Relaxed surfaces of Mg3CdS4 (I-42m)

Miller indices refer to the conventional cell with roughly a = 5.7 Å, c = 11.4 Å. A slab's termination, or an adsorbate's site, needn't be the most stable one. Unless it was free, the lattice is the bulk crystal's, which may come from another functional.

A (110) slab (3 Cd, 9 Mg and 12 S atoms), relaxed in r2SCAN+rVV10 with the first 8 atoms held:
24
Lattice="6.9728 0 0 -2.3182 6.5762 0 0 0 24.5119" pbc="T T F"
Cd 0 0 11.218
S 0.006 2.538 11.218
Mg 2.327 3.288 11.218
S 2.263 5.727 11.218
Mg 3.486 0 13.233
S 3.52 2.444 13.172
Mg -1.159 3.288 13.233
S -1.126 5.732 13.293
S -0.125 2.478 7.098
S 2.276 5.87 7.098
Mg 6.742 0.163 7.531
Cd 2.035 3.495 7.597
Mg -1.145 3.266 9.147
S -1.104 5.717 9.146
Mg 1.194 6.57 9.147
S 3.538 2.431 9.285
S -0.04 2.431 15.234
S 2.349 5.805 15.234
Cd 2.371 3.257 15.322
Mg -2.298 6.562 15.311
Mg 3.235 0.181 16.918
Mg 5.56 3.465 16.918
S -1.194 5.78 17.316
S 3.478 2.473 17.445

A (102) slab (6 Cd, 18 Mg and 24 S atoms), relaxed in r2SCAN+rVV10:
48
Lattice="5.697 0 0 0 16.1057 0 0 0 24.561" pbc="T T F"
S 4.231 1.949 7.142
S 4.199 6.099 7.142
S 4.345 10.066 7.052
S 4.268 14.079 7.183
Mg 5.446 8.051 7.603
Mg 5.444 12.082 7.596
Mg 5.438 16.081 7.62
Cd 5.386 4.032 7.694
Cd 2.952 10.067 9.141
Mg 2.911 1.999 9.164
Mg 2.911 6.045 9.188
Mg 2.913 14.078 9.18
S 1.529 16.096 9.23
S 1.459 8.008 9.294
S 1.452 12.117 9.29
S 1.549 4.02 9.363
S 4.292 2.064 11.215
S 4.387 6.036 11.178
S 4.292 14.027 11.234
Mg 0.077 4.016 11.331
Mg 0.074 8.051 11.319
S 4.374 10.053 11.287
Mg 0.069 12.068 11.321
Cd 0.069 16.099 11.329
Mg 2.925 2.006 13.23
Cd 2.918 6.028 13.232
Mg 2.917 10.06 13.24
Mg 2.922 14.077 13.242
S 1.444 3.957 13.346
S 1.444 8.101 13.327
S 1.526 12.074 13.274
S 1.538 16.092 13.383
S 4.398 2.002 15.198
S 4.378 6.031 15.331
S 4.301 10.011 15.271
S 4.307 14.12 15.267
Mg 0.062 4.022 15.397
Mg 0.064 8.05 15.381
Cd 0.103 12.061 15.42
Mg 0.062 16.083 15.373
Cd 2.537 1.99 16.867
Mg 2.59 6.047 16.941
Mg 2.595 10.046 16.965
Mg 2.598 14.076 16.958
S 1.383 4.073 17.419
S 1.419 8.048 17.378
S 1.351 16.028 17.419
S 1.496 12.062 17.509

A (103) slab (8 Cd, 24 Mg and 32 S atoms), relaxed in r2SCAN+rVV10 with the first 22 atoms held:
64
Lattice="10.6552 0 0 3.046 10.9794 0 0 0 27.0119" pbc="T T F"
S 1.475 1.113 11.524
S 2.998 6.603 11.524
Cd 4.563 4.646 11.927
Cd 6.086 10.136 11.927
S 5.39 0.027 12.33
S 6.913 5.517 12.33
Mg 8.368 3.591 12.716
Mg 9.891 9.08 12.716
S 10.653 4.39 13.056
S 12.176 9.88 13.056
Mg 1.517 2.535 13.506
Mg 3.04 8.025 13.506
S 3.774 3.342 13.956
S 5.297 8.832 13.956
Mg 5.322 1.48 14.295
Mg 6.845 6.969 14.295
S 7.561 2.381 14.682
S 9.084 7.871 14.682
Cd 9.126 0.424 15.085
Cd 10.649 5.914 15.085
S 0.82 1.295 15.488
S 2.343 6.785 15.488
S 3.967 7.095 7.418
Mg 3.955 9.556 7.431
S 2.232 0.548 7.457
Mg 5.15 5.137 8.234
S 7.507 5.46 8.258
S 9.212 10.971 8.292
Mg 6.998 10.227 8.379
S 11.478 4.235 9.029
Cd 9.085 3.795 9.105
Cd 10.571 9.195 9.223
S 12.979 9.807 9.214
Mg 2.118 2.222 9.344
S 4.438 3.258 9.73
Mg 3.724 7.845 9.678
S 6.091 8.621 9.943
Mg 6.009 1.402 10.283
Mg 7.601 6.734 10.3
S 8.293 2.096 10.796
S 9.879 7.476 10.843
Mg 11.474 5.569 11.033
Mg 9.896 0.282 11.17
Mg 5.324 10.386 15.865
Mg 3.706 4.801 15.962
S 4.582 0.155 16.216
S 6.067 5.601 16.178
Mg 7.717 3.86 16.723
Mg 9.15 9.289 16.711
S 11.436 10.07 17.067
S 10.005 4.691 17.278
Mg 2.415 8.181 17.359
Mg 0.807 2.606 17.649
Cd 4.715 2.079 17.831
S 4.64 9.113 17.836
Cd 6.439 7.361 17.871
S 2.927 3.709 17.96
Mg 8.397 0.951 18.617
S 6.9 2.733 18.705
Mg 10.41 6.651 18.783
S 8.546 8.151 18.771
S 10.55 1.199 19.528
S 12.424 7.716 19.615
Mg 3.077 9.813 19.569
